Relaxed structures from a DFT study of NEt3 adsorbed on Si0.5Ge0.5(100)-(2×1), with one H on each dimer atom

They can include metastable forms and reference structures, such as a clean host or a free molecule. Learned potentials proposed many of the starting structures, and made any amorphous part.

A slab (C6Ge28H39NSi28), relaxed in r2SCAN+rVV10 with the first 32 atoms held:
102
Lattice="11.0667 0 0 0 11.0667 0 0 0 32" pbc="T T F"
H 3.598 0.842 5.015
H 9.121 0.841 5.006
H 4.704 1.916 5.021
H 10.257 1.954 5.036
H 0.807 3.582 5.037
H 6.372 3.599 5.017
H 1.93 4.685 5.029
H 7.483 4.721 5.046
H 9.133 6.326 5.044
H 3.584 6.371 5
H 4.724 7.489 5.036
H 10.237 7.505 5.044
H 0.831 9.102 5.049
H 6.342 9.119 5.042
H 1.928 10.234 5.017
H 7.467 10.225 5.018
Ge 2.767 0 5.959
Ge 8.3 0 5.959
Si 0 2.767 5.959
Ge 5.533 2.767 5.959
Ge 2.767 5.533 5.959
Si 8.3 5.533 5.959
Si 0 8.3 5.959
Si 5.533 8.3 5.959
Si 1.383 1.383 7.343
Ge 6.917 1.383 7.343
Si 4.15 4.15 7.343
Ge 9.683 4.15 7.343
Si 1.383 6.917 7.343
Si 6.917 6.917 7.343
Ge 4.15 9.683 7.343
Ge 9.683 9.683 7.343
Si 2.723 2.807 8.675
Si 0.05 5.512 8.703
Ge 5.534 5.534 8.721
Ge 2.754 8.278 8.741
Si 8.259 8.302 8.689
Si 5.549 11.047 8.714
Ge 11.063 0.046 8.761
Ge 8.333 2.74 8.786
Ge 4.117 1.384 9.984
Ge 9.665 6.898 9.989
Si 1.364 4.126 10.136
Si 6.936 4.163 10.06
Si 1.395 9.701 10.054
Si 9.714 1.399 10.231
Ge 4.162 6.92 10.22
Ge 6.907 9.667 10.169
Ge 5.534 2.776 11.36
Si 8.281 5.541 11.362
Ge 11.054 8.324 11.361
Si 2.766 11.057 11.354
Si 0.035 2.762 11.585
Ge 2.73 5.49 11.611
Si 5.538 8.307 11.639
Ge 8.339 11.06 11.637
Si 1.462 1.288 12.823
Si 6.986 6.838 12.844
Si 4.083 9.779 12.833
Ge 6.822 1.438 12.93
Ge 4.219 4.069 12.941
Ge 9.631 4.234 12.864
Ge 1.289 6.984 12.924
Si 9.782 9.609 12.91
Si 4.984 0.464 14.109
Si 6.053 5.078 14.107
Si 10.524 6.057 14.132
Ge 8.796 7.785 14.117
Ge 2.271 8.874 14.116
Si 0.516 10.585 14.067
Ge 3.248 2.185 14.157
Ge 7.762 3.326 14.159
H 5.347 0.037 15.493
H 5.716 5.489 15.502
H 10.865 5.681 15.535
H 8.376 8.154 15.549
H 0.181 10.972 15.47
H 2.808 2.57 15.581
H 8.142 2.985 15.609
H 2.672 8.546 15.563
H 0.302 2.549 15.814
H 2.687 5.399 16.102
C 10.909 2.621 16.803
H 10.147 1.844 16.881
H 10.397 3.582 16.867
C 2.724 5.605 17.175
H 4.455 1.937 17.25
H 2.479 6.657 17.333
H 0.744 4.893 17.518
H 3.752 5.45 17.507
N 2.055 3.293 17.748
H 1.232 1.4 17.87
C 0.883 2.435 17.896
C 1.743 4.711 17.914
H 3.288 0.822 17.958
C 3.921 1.686 18.167
C 3.121 2.88 18.663
H 3.8 3.725 18.789
H 4.653 1.385 18.919
H 0.413 2.58 18.888
H 1.706 4.979 18.986
H 2.7 2.67 19.664

A slab (C6Ge28H39NSi28), relaxed in r2SCAN+rVV10 with the first 32 atoms held:
102
Lattice="11.0667 0 0 0 11.0667 0 0 0 32" pbc="T T F"
H 3.598 0.842 5.015
H 9.121 0.841 5.006
H 4.704 1.916 5.021
H 10.257 1.954 5.036
H 0.807 3.582 5.037
H 6.372 3.599 5.017
H 1.93 4.685 5.029
H 7.483 4.721 5.046
H 9.133 6.326 5.044
H 3.584 6.371 5
H 4.724 7.489 5.036
H 10.237 7.505 5.044
H 0.831 9.102 5.049
H 6.342 9.119 5.042
H 1.928 10.234 5.017
H 7.467 10.225 5.018
Ge 2.767 0 5.959
Ge 8.3 0 5.959
Si 0 2.767 5.959
Ge 5.533 2.767 5.959
Ge 2.767 5.533 5.959
Si 8.3 5.533 5.959
Si 0 8.3 5.959
Si 5.533 8.3 5.959
Si 1.383 1.383 7.343
Ge 6.917 1.383 7.343
Si 4.15 4.15 7.343
Ge 9.683 4.15 7.343
Si 1.383 6.917 7.343
Si 6.917 6.917 7.343
Ge 4.15 9.683 7.343
Ge 9.683 9.683 7.343
Si 2.724 2.807 8.674
Si 0.049 5.513 8.703
Ge 5.534 5.534 8.721
Ge 2.754 8.277 8.741
Si 8.258 8.303 8.688
Si 5.55 11.046 8.715
Ge 11.064 0.046 8.76
Ge 8.331 2.741 8.788
Ge 4.117 1.384 9.982
Ge 9.662 6.899 9.986
Si 1.367 4.127 10.134
Si 6.933 4.165 10.062
Si 1.394 9.699 10.053
Si 9.714 1.398 10.229
Ge 4.163 6.918 10.222
Ge 6.907 9.665 10.17
Si 2.77 11.054 11.349
Ge 5.532 2.777 11.364
Si 8.279 5.544 11.361
Ge 11.05 8.323 11.36
Si 0.035 2.764 11.579
Ge 2.726 5.493 11.614
Si 5.538 8.305 11.642
Ge 8.341 11.057 11.636
Si 1.456 1.28 12.811
Si 4.079 9.772 12.832
Ge 6.828 1.438 12.929
Ge 4.22 4.077 12.949
Ge 9.635 4.239 12.855
Si 6.989 6.84 12.851
Ge 1.289 6.993 12.922
Si 9.783 9.607 12.913
Si 4.99 0.458 14.101
Ge 3.251 2.17 14.133
Si 6.063 5.073 14.112
Si 10.531 6.054 14.134
Ge 8.802 7.783 14.124
Ge 2.276 8.871 14.127
Si 0.518 10.584 14.068
Ge 7.777 3.322 14.156
H 5.333 0.066 15.499
H 5.726 5.476 15.509
H 10.866 5.659 15.534
H 0.17 11.01 15.457
H 2.813 2.479 15.571
H 8.178 2.983 15.602
H 8.384 8.154 15.557
H 2.682 8.472 15.555
H 2.944 5.388 16.009
H 5.081 8.489 15.971
C 5.439 8.44 17.002
H 0.724 8.623 17.008
C 2.855 5.161 17.075
H 6.034 7.532 17.108
H 3.214 4.144 17.24
H 6.108 9.286 17.17
H 1.794 5.184 17.333
H 4.71 6.079 17.574
N 3.221 7.527 17.704
H 1.711 9.842 17.811
C 3.67 6.149 17.891
H 3.823 9.493 17.922
C 4.275 8.5 17.979
C 1.157 8.915 17.966
C 2.034 7.802 18.516
H 1.441 6.886 18.564
H 0.342 9.129 18.66
H 3.65 5.874 18.962
H 4.649 8.388 19.016
H 2.334 8.03 19.556

A slab (C6Ge28H39NSi28), relaxed in r2SCAN+rVV10 with the first 32 atoms held:
102
Lattice="11.0667 0 0 0 11.0667 0 0 0 32" pbc="T T F"
H 3.598 0.842 5.015
H 9.121 0.841 5.006
H 4.704 1.916 5.021
H 10.257 1.954 5.036
H 0.807 3.582 5.037
H 6.372 3.599 5.017
H 1.93 4.685 5.029
H 7.483 4.721 5.046
H 9.133 6.326 5.044
H 3.584 6.371 5
H 4.724 7.489 5.036
H 10.237 7.505 5.044
H 0.831 9.102 5.049
H 6.342 9.119 5.042
H 1.928 10.234 5.017
H 7.467 10.225 5.018
Ge 2.767 0 5.959
Ge 8.3 0 5.959
Si 0 2.767 5.959
Ge 5.533 2.767 5.959
Ge 2.767 5.533 5.959
Si 8.3 5.533 5.959
Si 0 8.3 5.959
Si 5.533 8.3 5.959
Si 1.383 1.383 7.343
Ge 6.917 1.383 7.343
Si 4.15 4.15 7.343
Ge 9.683 4.15 7.343
Si 1.383 6.917 7.343
Si 6.917 6.917 7.343
Ge 4.15 9.683 7.343
Ge 9.683 9.683 7.343
Si 2.725 2.805 8.675
Si 0.05 5.513 8.703
Ge 5.533 5.534 8.721
Ge 2.754 8.278 8.742
Si 8.257 8.303 8.689
Si 5.549 11.046 8.715
Ge 11.065 0.045 8.761
Ge 8.333 2.74 8.786
Ge 4.118 1.382 9.987
Ge 9.663 6.9 9.985
Si 1.368 4.128 10.134
Si 6.934 4.163 10.058
Si 1.397 9.702 10.056
Si 9.714 1.397 10.229
Ge 4.163 6.921 10.222
Ge 6.903 9.665 10.172
Ge 5.537 2.774 11.364
Si 8.277 5.544 11.355
Ge 11.05 8.326 11.359
Si 2.77 11.054 11.36
Si 0.036 2.765 11.578
Ge 2.728 5.494 11.614
Si 5.537 8.304 11.647
Ge 8.341 11.056 11.635
Si 1.456 1.287 12.821
Ge 9.634 4.241 12.845
Si 6.994 6.84 12.847
Si 4.08 9.772 12.848
Ge 6.831 1.435 12.932
Ge 4.227 4.077 12.944
Ge 1.28 6.986 12.922
Si 9.774 9.6 12.911
Si 4.992 0.463 14.109
Ge 3.255 2.182 14.141
Si 6.071 5.07 14.108
Si 10.516 6.056 14.13
Ge 8.79 7.789 14.136
Ge 2.252 8.877 14.122
Si 0.5 10.593 14.066
Ge 7.783 3.323 14.152
H 5.343 0.068 15.504
H 5.736 5.455 15.511
H 10.87 5.642 15.52
H 0.164 11.004 15.462
H 2.831 2.522 15.58
H 8.196 2.996 15.597
H 8.346 8.182 15.558
H 2.625 8.537 15.573
H 5.776 8.063 15.88
H 8.182 10.893 16.07
C 5.33 8.147 16.874
H 4.821 9.11 16.934
H 4.567 7.373 16.97
C 8.246 0.042 17.14
H 8.018 1.098 17.292
H 9.906 7.375 17.252
H 6.266 10.421 17.531
H 9.28 10.944 17.45
N 7.565 8.811 17.764
H 6.723 6.932 17.944
C 7.271 10.235 17.912
H 8.743 6.315 18.047
C 6.386 7.971 17.953
C 9.399 7.174 18.197
C 8.642 8.405 18.668
H 9.345 9.236 18.746
H 10.151 6.889 18.935
H 5.937 8.145 18.95
H 7.257 10.521 18.979
H 8.241 8.242 19.686

A slab (C6Ge28H39NSi28), relaxed in r2SCAN+rVV10 with the first 32 atoms held:
102
Lattice="11.0667 0 0 0 11.0667 0 0 0 32" pbc="T T F"
H 3.598 0.842 5.015
H 9.121 0.841 5.006
H 4.704 1.916 5.021
H 10.257 1.954 5.036
H 0.807 3.582 5.037
H 6.372 3.599 5.017
H 1.93 4.685 5.029
H 7.483 4.721 5.046
H 9.133 6.326 5.044
H 3.584 6.371 5
H 4.724 7.489 5.036
H 10.237 7.505 5.044
H 0.831 9.102 5.049
H 6.342 9.119 5.042
H 1.928 10.234 5.017
H 7.467 10.225 5.018
Ge 2.767 0 5.959
Ge 8.3 0 5.959
Si 0 2.767 5.959
Ge 5.533 2.767 5.959
Ge 2.767 5.533 5.959
Si 8.3 5.533 5.959
Si 0 8.3 5.959
Si 5.533 8.3 5.959
Si 1.383 1.383 7.343
Ge 6.917 1.383 7.343
Si 4.15 4.15 7.343
Ge 9.683 4.15 7.343
Si 1.383 6.917 7.343
Si 6.917 6.917 7.343
Ge 4.15 9.683 7.343
Ge 9.683 9.683 7.343
Si 2.724 2.806 8.674
Si 0.051 5.511 8.703
Ge 5.534 5.533 8.72
Ge 2.753 8.278 8.742
Si 8.258 8.303 8.688
Si 5.549 11.046 8.715
Ge 11.065 0.045 8.76
Ge 8.334 2.739 8.787
Ge 4.116 1.383 9.985
Ge 9.665 6.899 9.984
Si 1.368 4.125 10.136
Si 6.935 4.161 10.057
Si 1.395 9.703 10.058
Si 9.718 1.397 10.231
Ge 4.162 6.918 10.22
Ge 6.907 9.665 10.169
Ge 5.537 2.772 11.36
Si 8.282 5.541 11.353
Ge 11.051 8.324 11.361
Si 2.767 11.058 11.36
Si 0.038 2.764 11.584
Ge 2.731 5.489 11.614
Si 5.538 8.303 11.639
Ge 8.34 11.059 11.634
Si 1.459 1.288 12.832
Ge 9.628 4.234 12.849
Si 6.988 6.832 12.838
Si 4.085 9.774 12.837
Ge 6.835 1.443 12.928
Ge 4.232 4.075 12.943
Ge 1.286 6.983 12.923
Si 9.778 9.607 12.912
Si 5.004 0.455 14.105
Ge 3.27 2.176 14.144
Si 6.075 5.067 14.111
Si 10.52 6.051 14.127
Ge 8.794 7.778 14.112
Ge 2.268 8.871 14.119
Si 0.511 10.583 14.069
Ge 7.787 3.315 14.17
H 5.348 0.041 15.498
H 5.721 5.492 15.498
H 10.851 5.676 15.533
H 8.364 8.13 15.544
H 0.168 10.977 15.468
H 2.867 2.518 15.586
H 8.217 2.93 15.598
H 2.663 8.532 15.567
H 10.726 3 15.849
H 8.373 0.091 16.066
C 0.111 2.908 16.84
H 0.633 1.952 16.884
H 0.864 3.691 16.944
C 8.334 10.937 17.136
H 6.549 3.512 17.249
H 8.595 9.887 17.28
H 7.302 0.004 17.465
H 10.302 0.606 17.497
N 8.967 2.183 17.747
C 9.299 0.767 17.892
C 10.126 3.054 17.927
H 9.761 4.084 17.922
H 7.699 4.629 17.98
C 7.075 3.755 18.174
C 7.885 2.563 18.656
H 7.216 1.707 18.758
H 10.587 2.891 18.92
H 6.335 4.037 18.925
H 9.336 0.483 18.96
H 8.291 2.759 19.666
